Relaxed crystal structures

Zr36Al (P-3m1), no spin, relaxed in r2SCAN:
{"group": "P-3m1", "cell": {"a": 9.769, "c": 10.527}, "sites": [["Al", "1a", 0, 0, 0], ["Zr", "6i", 0.1251, 0.8749, 0.1536], ["Zr", "6i", 0.4415, 0.5585, 0.133], ["Zr", "6i", 0.7796, 0.2204, 0.1156], ["Zr", "6i", 0.2265, 0.7735, 0.3908], ["Zr", "6i", 0.5544, 0.4456, 0.3652], ["Zr", "6i", 0.8868, 0.1132, 0.3727]]}
